Relaxed crystal structures

MgTcGe4 (I4/mcm), relaxed in r2SCAN:
{"group": "I4/mcm", "cell": {"a": 6.292, "c": 10.525}, "sites": [["Mg", "4c", 0, 0, 0], ["Tc", "4a", 0, 0, 0.25], ["Ge", "16l", 0.1463, 0.6463, 0.1484]]}

KIrGe4 (I4/mcm), relaxed in r2SCAN:
{"group": "I4/mcm", "cell": {"a": 6.191, "c": 14.688}, "sites": [["K", "4c", 0, 0, 0], ["Ir", "4a", 0, 0, 0.25], ["Ge", "16l", 0.1506, 0.6506, 0.1764]]}

NaRuGe4 (I4/mcm), relaxed in r2SCAN:
{"group": "I4/mcm", "cell": {"a": 6.19, "c": 12.418}, "sites": [["Na", "4c", 0, 0, 0], ["Ru", "4a", 0, 0, 0.25], ["Ge", "16l", 0.1484, 0.6484, 0.1665]]}

LiIrGe4 (I4/mcm), relaxed in r2SCAN:
{"group": "I4/mcm", "cell": {"a": 6.071, "c": 10.278}, "sites": [["Li", "4c", 0, 0, 0], ["Ir", "4a", 0, 0, 0.25], ["Ge", "16l", 0.1486, 0.6486, 0.1323]]}

NaIrGe4 (I4/mcm), relaxed in r2SCAN:
{"group": "I4/mcm", "cell": {"a": 6.17, "c": 12.797}, "sites": [["Na", "4c", 0, 0, 0], ["Ir", "4a", 0, 0, 0.25], ["Ge", "16l", 0.1487, 0.6487, 0.1644]]}

NaIrGe4 (I4/mcm), no spin, relaxed in r2SCAN:
{"group": "I4/mcm", "cell": {"a": 6.17, "c": 12.797}, "sites": [["Na", "4c", 0, 0, 0], ["Ir", "4a", 0, 0, 0.25], ["Ge", "16l", 0.1487, 0.6487, 0.1645]]}

IrCuGe4 (I4/mcm), relaxed in r2SCAN:
{"group": "I4/mcm", "cell": {"a": 6.128, "c": 12.158}, "sites": [["Ir", "4a", 0, 0, 0.25], ["Cu", "4d", 0, 0.5, 0], ["Ge", "16l", 0.1564, 0.6564, 0.1589]]}

CaRuGe4 (I4/mcm), relaxed in r2SCAN:
{"group": "I4/mcm", "cell": {"a": 6.226, "c": 12.341}, "sites": [["Ca", "4c", 0, 0, 0], ["Ru", "4a", 0, 0, 0.25], ["Ge", "16l", 0.1499, 0.6499, 0.1652]]}

LiPtGe4 (I4/mcm), no spin, relaxed in r2SCAN:
{"group": "I4/mcm", "cell": {"a": 6.117, "c": 10.692}, "sites": [["Li", "4c", 0, 0, 0], ["Pt", "4a", 0, 0, 0.25], ["Ge", "16l", 0.1485, 0.6485, 0.1304]]}

LiTcGe4 (I4/mcm), no spin, relaxed in r2SCAN:
{"group": "I4/mcm", "cell": {"a": 6.239, "c": 10.253}, "sites": [["Li", "4c", 0, 0, 0], ["Tc", "4a", 0, 0, 0.25], ["Ge", "16l", 0.1502, 0.6502, 0.1474]]}

NaReGe4 (I4/mcm), relaxed in r2SCAN:
{"group": "I4/mcm", "cell": {"a": 6.252, "c": 12.708}, "sites": [["Na", "4c", 0, 0, 0], ["Re", "4a", 0, 0, 0.25], ["Ge", "16l", 0.1451, 0.6451, 0.1705]]}

NaOsGe4 (I4/mcm), no spin, relaxed in r2SCAN:
{"group": "I4/mcm", "cell": {"a": 6.189, "c": 12.373}, "sites": [["Na", "4c", 0, 0, 0], ["Os", "4a", 0, 0, 0.25], ["Ge", "16l", 0.147, 0.647, 0.1649]]}

IrTlGe4 (I4/mcm), relaxed in r2SCAN:
{"group": "I4/mcm", "cell": {"a": 6.095, "c": 14.498}, "sites": [["Tl", "4c", 0, 0, 0], ["Ir", "4a", 0, 0, 0.25], ["Ge", "16l", 0.1501, 0.6501, 0.1726]]}

BaRuGe4 (I4/mcm), relaxed in r2SCAN:
{"group": "I4/mcm", "cell": {"a": 6.285, "c": 14.026}, "sites": [["Ba", "4c", 0, 0, 0], ["Ru", "4a", 0, 0, 0.25], ["Ge", "16l", 0.1524, 0.6524, 0.1775]]}
